Relaxed structures: monolayer TiS3 on Zr(10-10)

The learned potential PET-MAD placed the sheet on the contact. DFT then relaxed the sheet and the contact's outer planes.

The sheet on a slab of the contact (S30Ti10Zr30), relaxed in r2SCAN+rVV10:
70
Lattice="3.4011 5.006 0 -10.2032 10.012 0 0 0 28.6947" pbc="T T F"
Zr 1.7 2.503 7.059
Zr 0.34 5.507 7.059
Zr -5.782 6.508 7.059
Zr -1.02 8.51 7.059
Zr -7.142 9.511 7.059
Zr 0 0 8.138
Zr -1.36 3.004 8.138
Zr -2.721 6.007 8.138
Zr -4.081 9.011 8.138
Zr -5.442 12.014 8.138
Zr 1.02 4.005 9.619
Zr -5.102 5.006 9.619
Zr -0.34 7.008 9.619
Zr -6.462 8.01 9.619
Zr -7.822 11.013 9.619
Zr -0.68 1.502 11.063
Zr -2.041 4.505 11.063
Zr -3.401 7.509 11.063
Zr -4.761 10.513 11.063
Zr -6.122 13.516 11.063
Zr 1.714 2.537 12.402
Zr 0.345 5.518 12.359
Zr -5.804 6.516 12.369
Zr -1.022 8.501 12.37
Zr -7.15 9.502 12.388
Zr -4.062 8.971 13.839
Zr 0.021 0.101 13.947
Zr -2.738 5.966 13.91
Zr -5.464 12.006 13.94
Zr -1.37 3.037 13.977
S -0.367 6.949 14.249
S -1.729 10.038 14.235
S 1.069 4.124 14.286
S -6.487 7.978 14.318
S -7.809 11.001 14.265
S -4.872 10.352 15.735
S -2.673 4.248 15.925
S -3.126 7.624 15.893
S -0.041 1.953 15.974
S -6.406 13.477 15.987
Ti -4.713 8.651 17.342
Ti 1.683 3.171 17.404
Ti -1.392 3.131 17.504
Ti -1.439 8.554 17.454
Ti -5.211 13.434 17.964
S -4.953 6.003 18.078
S 1.76 5.782 18.232
S -1.434 6.055 18.184
S -8.305 10.856 18.258
S -4.965 11.047 18.41
S -6.501 8.478 19.077
S -3.154 8.567 19.119
S 0.135 3.387 19.233
S -3.175 3.46 19.152
S -6.934 13.405 19.371
Ti -3.179 6.003 19.909
Ti -3.17 11.012 20.037
Ti 0.079 0.901 20.069
Ti 0.14 5.992 20.075
Ti -6.647 10.924 20.166
S -4.848 4.984 21.471
S -1.564 4.995 21.508
S -4.874 7.018 21.458
S -1.592 7.031 21.518
S -1.568 1.992 21.567
S 1.821 4.966 21.636
S -8.387 9.845 21.569
S -4.867 9.94 21.578
S -8.408 11.875 21.633
S -4.897 11.971 21.633

The sheet on a slab of the contact (S30Ti10Zr40), relaxed in r2SCAN+rVV10:
80
Lattice="3.4011 5.006 0 -10.2032 10.012 0 0 0 31.423" pbc="T T F"
Zr 1.02 4.005 7.051
Zr -5.102 5.006 7.051
Zr -0.34 7.008 7.051
Zr -6.462 8.01 7.051
Zr -7.822 11.013 7.051
Zr -0.68 1.502 7.997
Zr -2.041 4.505 7.997
Zr -3.401 7.509 7.997
Zr -4.761 10.513 7.997
Zr -6.122 13.516 7.997
Zr 1.7 2.503 9.69
Zr 0.34 5.507 9.69
Zr -5.782 6.508 9.69
Zr -1.02 8.51 9.69
Zr -7.142 9.511 9.69
Zr 0 0 10.76
Zr -1.36 3.004 10.76
Zr -2.721 6.007 10.76
Zr -4.081 9.011 10.76
Zr -5.442 12.014 10.76
Zr 1.02 4.005 12.437
Zr -5.102 5.006 12.437
Zr -0.34 7.008 12.437
Zr -6.462 8.01 12.437
Zr -7.822 11.013 12.437
Zr -0.68 1.502 13.689
Zr -2.041 4.505 13.689
Zr -3.401 7.509 13.689
Zr -4.761 10.513 13.689
Zr -6.122 13.516 13.689
Zr 0.351 5.514 15.117
Zr -5.802 6.51 15.126
Zr -1.019 8.491 15.124
Zr -7.153 9.497 15.142
Zr 1.717 2.538 15.157
Zr -2.736 5.955 16.638
Zr -4.063 8.963 16.562
Zr 0.025 0.103 16.685
Zr -1.362 3.036 16.722
Zr -5.463 12.003 16.674
S 1.078 4.121 17.042
S -0.368 6.946 16.997
S -1.727 10.029 16.98
S -7.806 11 17.012
S -6.487 7.975 17.066
S -4.866 10.354 18.45
S -2.644 4.258 18.641
S -3.138 7.615 18.606
S -0.044 1.928 18.692
S -6.395 13.476 18.71
Ti 1.666 3.164 20.114
Ti -4.726 8.639 20.058
Ti -1.404 3.105 20.221
Ti -1.494 8.526 20.203
Ti -5.217 13.426 20.696
S -4.965 5.997 20.802
S 1.743 5.769 20.947
S -1.453 6.064 20.91
S -8.318 10.85 20.98
S -4.979 11.039 21.13
S -6.511 8.474 21.804
S 0.121 3.382 21.942
S -3.184 3.456 21.869
S -3.184 8.564 21.855
S -6.951 13.399 22.089
Ti -3.195 6.003 22.637
Ti 0.066 0.897 22.787
Ti 0.126 5.997 22.793
Ti -3.185 11.009 22.761
Ti -6.662 10.919 22.888
S -4.863 4.978 24.196
S -1.575 4.995 24.226
S -4.889 7.013 24.185
S -1.605 7.032 24.244
S -1.582 1.989 24.283
S -8.404 9.843 24.292
S -4.882 9.94 24.304
S 1.808 4.963 24.354
S -8.422 11.874 24.351
S -4.912 11.972 24.352
